Relaxed surfaces of Cu6AgO8 (Fm-3m)

Miller indices refer to the conventional cell with roughly a = 9.1 Å. A slab's termination, or an adsorbate's site, needn't be the most stable one. Unless it was free, the lattice is the bulk crystal's, which may come from another functional.

A (111) slab (2 Ag, 12 Cu and 16 O atoms, net moment 1.7 μB), relaxed in r2SCAN with the first 15 atoms held:
30
Lattice="6.4514 0 0 3.2257 5.5967 0 0 0 23.4206" pbc="T T F"
O 1.893 1.088 6.216
O 4.558 1.088 6.216
O 3.226 3.396 6.212
Ag 3.226 5.588 6.553
Cu 3.226 0.029 6.843
Cu 1.644 2.772 6.844
Cu 4.807 2.772 6.844
O 6.451 2.147 7.473
O 5.087 4.512 7.47
O 7.816 4.512 7.47
O 3.226 5.585 9.006
Cu 6.451 1.859 9.352
Cu 4.839 4.657 9.352
Cu 8.064 4.657 9.352
O 6.451 3.73 9.698
O 6.451 1.575 11.24
O 4.588 4.799 11.245
O 8.315 4.799 11.245
Cu 1.61 0.93 11.985
Cu 4.841 0.93 11.985
Cu 3.226 3.726 11.986
Ag 6.451 3.728 12.063
O 3.226 0.277 12.736
O 1.858 2.654 12.751
O 4.593 2.654 12.751
Cu 3.226 0.075 14.649
Cu 1.642 2.811 14.652
Cu 4.809 2.811 14.652
O 6.451 3.76 14.883
O 3.226 1.902 15.136

A (111) slab (2 Ag, 12 Cu and 16 O atoms, net moment 1.7 μB), relaxed in r2SCAN with the first 15 atoms held:
30
Lattice="6.4514 0 0 3.2257 5.5967 0 0 0 23.4206" pbc="T T F"
O 3.226 1.885 5.784
O 6.451 3.742 6.044
Cu 3.226 0.056 6.272
Cu 1.641 2.794 6.273
Cu 4.81 2.794 6.273
O 3.226 0.283 8.175
O 1.864 2.632 8.166
O 4.587 2.632 8.166
Cu 1.613 0.92 8.932
Cu 4.839 0.92 8.932
Cu 3.226 3.718 8.932
Ag 6.451 3.718 8.932
O 6.451 1.557 9.689
O 4.587 4.805 9.698
O 8.316 4.805 9.698
O 6.451 3.718 11.286
Cu 6.451 1.848 11.585
Cu 4.833 4.657 11.59
Cu 8.069 4.657 11.59
O 3.226 5.588 11.912
O 6.451 2.14 13.467
O 5.083 4.514 13.474
O 7.82 4.514 13.474
Cu 3.226 0.028 14.097
Cu 1.643 2.772 14.096
Cu 4.808 2.772 14.096
Ag 3.226 5.587 14.384
O 1.893 1.088 14.723
O 4.558 1.088 14.723
O 3.226 3.395 14.725

A (111) slab with F added as an adsorbate (2 Ag, 12 Cu, 1 F and 16 O atoms, net moment 2 μB), relaxed in r2SCAN with the first 15 atoms held:
31
Lattice="6.4514 0 0 3.2257 5.5967 0 0 0 23.4206" pbc="T T F"
O 1.893 1.088 6.216
O 4.558 1.088 6.216
O 3.226 3.396 6.212
Ag 3.226 5.588 6.553
Cu 3.226 0.029 6.843
Cu 1.644 2.772 6.844
Cu 4.807 2.772 6.844
O 6.451 2.147 7.473
O 5.087 4.512 7.47
O 7.816 4.512 7.47
O 3.226 5.585 9.006
Cu 6.451 1.859 9.352
Cu 4.839 4.657 9.352
Cu 8.064 4.657 9.352
O 6.451 3.73 9.698
O 6.447 1.57 11.234
O 4.611 4.823 11.239
O 8.292 4.827 11.237
Cu 1.596 0.944 11.988
Cu 4.849 0.944 11.983
Cu 3.223 3.782 12.031
Ag 6.447 3.753 12.059
O 3.228 0.336 12.709
O 1.821 2.663 12.7
O 4.618 2.653 12.7
F 3.243 4.719 14.091
Cu 3.215 0.263 14.609
Cu 4.73 3.091 14.587
Cu 8.143 3.087 14.587
O 6.442 3.973 14.796
O 3.212 2.065 15.079

A (111) slab with F added as an adsorbate (2 Ag, 12 Cu, 1 F and 16 O atoms, net moment 1.8 μB), relaxed in r2SCAN with the first 15 atoms held:
31
Lattice="6.4514 0 0 3.2257 5.5967 0 0 0 23.4206" pbc="T T F"
O 1.893 1.088 6.216
O 4.558 1.088 6.216
O 3.226 3.396 6.212
Ag 3.226 5.588 6.553
Cu 3.226 0.029 6.843
Cu 1.644 2.772 6.844
Cu 4.807 2.772 6.844
O 6.451 2.147 7.473
O 5.087 4.512 7.47
O 7.816 4.512 7.47
O 3.226 5.585 9.006
Cu 6.451 1.859 9.352
Cu 4.839 4.657 9.352
Cu 8.064 4.657 9.352
O 6.451 3.73 9.698
O 6.451 1.594 11.227
O 4.599 4.787 11.227
O 8.304 4.787 11.227
Cu 1.559 0.9 12.07
Cu 4.892 0.9 12.07
Ag 6.451 3.724 12.052
Cu 3.226 3.778 12.057
O 3.226 0.252 12.744
O 1.848 2.662 12.762
O 4.603 2.662 12.762
F 3.226 5.579 13.55
Cu 3.226 0.075 14.629
Cu 1.643 2.818 14.645
Cu 4.808 2.818 14.645
O 6.451 3.767 14.876
O 3.226 1.898 15.115
